Relaxed crystal structures

CaPt6B4 (P-3m1), relaxed in r2SCAN+rVV10:
{"group": "P-3m1", "cell": {"a": 6.065, "c": 5.296}, "sites": [["Ca", "1a", 0, 0, 0], ["Pt", "6i", 0.4834, 0.5166, 0.2504], ["B", "2d", "1/3", "2/3", 0.5682], ["B", "2d", "1/3", "2/3", 0.9296]]}

CaB2C6 (P6/mmm), relaxed in r2SCAN+rVV10:
{"group": "P6/mmm", "cell": {"a": 5.185, "c": 4.404}, "sites": [["Ca", "1a", 0, 0, 0], ["B", "2d", "1/3", "2/3", 0.5], ["C", "6m", 0.1622, 0.3244, 0.5]]}

CaPtN (P42/mmc), relaxed in r2SCAN+rVV10:
{"group": "P4_2/mmc", "cell": {"a": 3.773, "c": 6.989}, "sites": [["Ca", "2e", 0, 0, 0.25], ["Pt", "2b", 0.5, 0.5, 0], ["N", "2c", 0, 0.5, 0]]}

CaPtN (P4/mmm), relaxed in r2SCAN+rVV10:
{"group": "P4/mmm", "cell": {"a": 3.58, "c": 3.815}, "sites": [["Ca", "1d", 0.5, 0.5, 0.5], ["Pt", "1a", 0, 0, 0], ["N", "1b", 0, 0, 0.5]]}

CaB3C3 (P-62m), relaxed in r2SCAN+rVV10:
{"group": "P-62m", "cell": {"a": 4.669, "c": 4.401}, "sites": [["Ca", "1a", 0, 0, 0], ["B", "3g", 0.3382, 0, 0.5], ["C", "3g", 0.6696, 0, 0.5]]}

CaPtN (P4/mmm), relaxed in PBEsol:
{"group": "P4/mmm", "cell": {"a": 3.573, "c": 3.798}, "sites": [["Ca", "1d", 0.5, 0.5, 0.5], ["Pt", "1a", 0, 0, 0], ["N", "1b", 0, 0, 0.5]]}

CaPtN (P-6m2), relaxed in r2SCAN+rVV10:
{"group": "P-6m2", "cell": {"a": 4.219, "c": 3.796}, "sites": [["Ca", "1d", "1/3", "2/3", 0.5], ["Pt", "1a", 0, 0, 0], ["N", "1b", 0, 0, 0.5]]}

CaPtN (Amm2), relaxed in r2SCAN+rVV10:
{"group": "Amm2", "cell": {"a": 3.804, "b": 3.743, "c": 14.902}, "sites": [["Ca", "2b", 0.5, 0.5, 0.109], ["Ca", "2b", 0.5, 0.5, 0.342], ["Pt", "2a", 0, 0, 0.0027], ["Pt", "2a", 0, 0, 0.2342], ["N", "2b", 0.5, 0, 0.0025], ["N", "2b", 0.5, 0, 0.2328]]}

CaBC7 (P-6m2), relaxed in PBEsol:
{"group": "P-6m2", "cell": {"a": 5.081, "c": 4.33}, "sites": [["Ca", "1a", 0, 0, 0], ["B", "1d", "1/3", "2/3", 0.5], ["C", "1f", "2/3", "1/3", 0.5], ["C", "3k", 0.1636, 0.8364, 0.5], ["C", "3k", 0.8335, 0.1665, 0.5]]}

CaPtN (Pmmm), relaxed in r2SCAN+rVV10:
{"group": "Pmmm", "cell": {"a": 3.799, "b": 3.726, "c": 14.06}, "sites": [["Ca", "2q", 0, 0, 0.1253], ["Ca", "2q", 0, 0, 0.3745], ["Pt", "1f", 0.5, 0.5, 0], ["Pt", "2t", 0.5, 0.5, 0.2482], ["Pt", "1h", 0.5, 0.5, 0.5], ["N", "1b", 0.5, 0, 0], ["N", "2r", 0, 0.5, 0.2479], ["N", "1g", 0, 0.5, 0.5]]}
